Relaxed structures: I4/m Ti5Te4(100) on P63/mmc La(0001)

2 cells of Ti5Te4(100) on 6 of La(0001), with [001] along [11-20]; the film is strained by +0.3% and −4.0% in the plane and +2.5% along its normal. The learned potential PET-MAD placed the film on the substrate, for up to three pairs of terminations. DFT then relaxed up to 6 Å on each side of the interface, with the rest of the substrate held and the rest of the film rigid, and the same atoms of each slab alone.

The interface (24 La, 24 Te and 30 Ti atoms), relaxed in r2SCAN+rVV10:
78
Lattice="3.7503 0 0 0 19.487 0 0 0 40.32" pbc="T T F"
La 0.004 2.159 7.161
La 1.879 5.407 7.161
La 0.004 8.655 7.161
La 1.879 11.903 7.161
La 0.004 15.15 7.161
La 1.879 18.398 7.161
La 1.887 3.236 9.929
La 0.012 6.484 9.929
La 1.887 9.732 9.929
La 0.012 12.98 9.929
La 1.887 16.228 9.929
La 0.012 19.475 9.929
La 2.184 7.714 12.681
La 3.411 17.466 12.684
La 0.004 4.175 12.919
La 1.862 13.923 12.919
La 0.292 10.554 13.447
La 1.55 0.797 13.465
La 1.192 16.73 15.247
La 0.611 7.017 15.252
La 2.232 3.151 16.113
La 3.338 12.88 16.121
Te 2.544 6.11 17.553
Te 3 15.846 17.557
La 2.329 9.529 17.738
La 3.221 19.273 17.727
Ti 0.71 4.282 18.45
Ti 1.08 14.02 18.454
Ti 0.7 7.172 19.257
Ti 1.091 16.911 19.258
Te 2.58 2.516 19.569
Te 2.959 12.257 19.576
Ti 2.601 5.387 20.323
Ti 2.939 15.129 20.328
Te 2.607 8.284 20.935
Te 2.932 18.03 20.93
Ti 0.742 3.547 21.457
Ti 1.044 13.294 21.462
Ti 0.753 6.702 22.263
Ti 1.035 16.444 22.263
Te 0.893 1.116 22.701
Te 0.891 10.859 22.701
Te 2.645 4.811 23.103
Te 2.891 14.558 23.109
Ti 2.767 9.028 23.598
Ti 2.767 18.772 23.598
Ti 2.767 2.351 24.306
Ti 2.767 12.094 24.306
Te 0.894 7.473 24.935
Te 0.894 17.217 24.935
Ti 0.891 0.539 25.527
Ti 0.892 10.283 25.527
Te 0.893 3.353 26.119
Te 0.893 13.097 26.119
Ti 2.771 8.47 26.746
Ti 2.771 18.214 26.746
Ti 2.768 1.796 27.453
Ti 2.768 11.539 27.453
Te 2.765 5.988 27.904
Te 2.765 15.731 27.904
Te 0.892 9.713 28.345
Te 0.892 19.456 28.345
Ti 0.893 4.115 28.805
Ti 0.893 13.859 28.805
Ti 0.891 7.264 29.519
Ti 0.891 17.008 29.519
Te 2.766 2.533 30.155
Te 2.766 12.276 30.155
Ti 2.766 5.401 30.706
Ti 2.766 15.145 30.706
Te 2.765 8.248 31.389
Te 2.766 17.991 31.389
Ti 0.89 3.728 31.838
Ti 0.89 13.472 31.838
Ti 0.888 6.472 32.464
Ti 0.888 16.216 32.464
Te 2.766 4.767 33.624
Te 2.766 14.511 33.624

The strained slab of I4/m Ti5Te4(100) alone (24 Te and 30 Ti atoms), relaxed in r2SCAN+rVV10:
54
Lattice="3.7503 0 0 0 19.487 0 0 0 30.24" pbc="T T F"
Te 2.735 6.179 7.07
Te 2.735 15.922 7.069
Ti 0.86 4.466 8.17
Ti 0.86 14.208 8.169
Ti 0.86 7.199 8.871
Ti 0.86 16.942 8.871
Te 2.735 2.708 9.249
Te 2.735 12.451 9.248
Ti 2.736 5.533 9.937
Ti 2.737 15.276 9.937
Te 2.735 8.392 10.506
Te 2.735 18.134 10.506
Ti 0.861 3.647 11.109
Ti 0.861 13.39 11.108
Ti 0.861 6.827 11.841
Ti 0.861 16.57 11.841
Te 0.86 1.204 12.304
Te 0.86 10.948 12.304
Te 2.736 4.929 12.709
Te 2.736 14.672 12.709
Ti 2.735 9.127 13.191
Ti 2.735 18.87 13.191
Ti 2.735 2.449 13.898
Ti 2.735 12.193 13.898
Te 0.861 7.572 14.527
Te 0.861 17.315 14.527
Ti 0.859 0.638 15.12
Ti 0.859 10.381 15.12
Te 0.86 3.451 15.712
Te 0.86 13.195 15.712
Ti 2.739 8.569 16.339
Ti 2.739 18.312 16.339
Ti 2.736 1.894 17.046
Ti 2.736 11.638 17.046
Te 2.733 6.086 17.497
Te 2.733 15.83 17.497
Te 0.86 0.068 17.938
Te 0.86 9.811 17.938
Ti 0.86 4.214 18.398
Ti 0.86 13.957 18.398
Ti 0.858 7.362 19.111
Ti 0.858 17.106 19.111
Te 2.734 2.631 19.747
Te 2.734 12.375 19.747
Ti 2.734 5.499 20.299
Ti 2.734 15.243 20.299
Te 2.733 8.346 20.982
Te 2.733 18.09 20.982
Ti 0.858 3.826 21.431
Ti 0.858 13.57 21.431
Ti 0.856 6.571 22.056
Ti 0.856 16.314 22.056
Te 2.733 4.866 23.217
Te 2.733 14.609 23.217
